Relaxed surfaces of AgZn2AlTe4 (I-4)

Miller indices refer to the conventional cell with roughly a = 6.2 Å, c = 12.4 Å. A slab's termination, or an adsorbate's site, needn't be the most stable one. Unless it was free, the lattice is the bulk crystal's, which may come from another functional.

A (102) slab (5 Ag, 5 Al, 20 Te and 10 Zn atoms), relaxed in r2SCAN with the first 8 atoms held:
40
Lattice="6.1863 0 0 0 17.5034 0 0 0 23.282" pbc="T T F"
Te 1.506 0.081 11.615
Al 3.093 2.195 11.632
Te 1.611 4.384 11.576
Zn 3.093 6.571 11.632
Zn 3.093 10.947 11.632
Te 1.482 13.078 11.633
Ag 3.093 15.323 11.632
Te 1.587 8.741 11.706
Te 1.731 8.802 6.775
Te 1.391 17.388 7.037
Te 1.239 4.603 7.116
Te 1.398 13.083 7.279
Ag 2.533 2.26 7.739
Al 2.555 6.646 7.893
Zn 2.71 10.924 7.856
Zn 2.64 15.345 7.899
Ag 0.339 8.678 9.181
Zn 0.134 0.069 9.286
Zn 6.166 4.317 9.416
Te 4.748 15.339 9.423
Te 4.649 2.152 9.481
Te 4.615 6.579 9.463
Te 4.69 10.891 9.495
Al 6.13 13.11 9.466
Zn 6.146 0.107 13.789
Te 4.641 2.274 13.768
Te 4.643 6.559 13.778
Te 4.679 10.941 13.791
Te 4.773 15.313 13.841
Al 6.154 8.741 13.857
Zn 0.084 13.033 13.908
Ag 0.362 4.45 14.113
Al 2.651 15.395 15.26
Zn 2.682 2.315 15.449
Zn 2.597 6.494 15.439
Ag 2.554 10.879 15.503
Te 1.454 0.057 16.013
Te 1.216 8.597 16.118
Te 1.455 13.323 16.134
Te 1.678 4.36 16.535

A (110) slab (3 Ag, 3 Al, 12 Te and 6 Zn atoms), relaxed in r2SCAN with the first 8 atoms held:
24
Lattice="7.58 0 0 -2.5311 7.1449 0 0 0 25.4272" pbc="T T F"
Ag 0 0 11.591
Te 0.009 2.763 11.574
Zn 2.524 3.572 11.591
Te 2.448 6.214 11.609
Te 3.811 2.643 13.705
Al 3.79 0 13.779
Zn -1.266 3.572 13.779
Te -1.225 6.243 13.853
Te 2.387 6.441 6.995
Te -0.19 2.718 7.179
Zn 7.114 0.237 7.806
Ag 2.177 3.897 7.836
Zn 1.309 7.098 9.226
Al -1.26 3.587 9.34
Te -1.229 6.229 9.34
Te 3.861 2.629 9.554
Te 2.552 6.249 15.933
Zn 0.003 0.016 15.959
Te 0.052 2.677 15.978
Ag 2.884 3.422 16.198
Al 5.849 3.726 17.504
Zn 3.461 0.231 17.585
Te -1.386 6.224 18.24
Te 3.861 2.58 18.672

A (103) slab (3 Ag, 3 Al, 12 Te and 6 Zn atoms), relaxed in r2SCAN with the first 10 atoms held:
24
Lattice="6.1863 0 0 -3.0932 11.1549 0 0 0 24.273" pbc="T T F"
Ag 3.093 6.009 10.207
Te 1.506 8.23 10.633
Al 3.093 10.299 11.065
Te 4.704 1.302 11.439
Zn 0 3.435 11.923
Te -1.506 5.549 12.421
Zn 0 7.726 12.782
Te -1.611 9.816 13.2
Ag 3.093 0.862 13.64
Te 1.506 3.083 14.066
Te 4.415 2.235 7.122
Te -1.576 6.465 7.819
Al -0.608 4.132 8.267
Te -1.73 10.705 8.859
Zn -0.506 8.447 9.009
Zn 3.094 1.573 9.241
Te 1.483 3.784 9.795
Al 3.093 5.176 14.518
Te 1.65 7.402 14.873
Zn 2.667 9.848 14.898
Zn -0.571 2.67 15.635
Te 4.507 0.429 16.146
Ag -0.203 6.248 16.306
Te 4.13 4.497 16.826
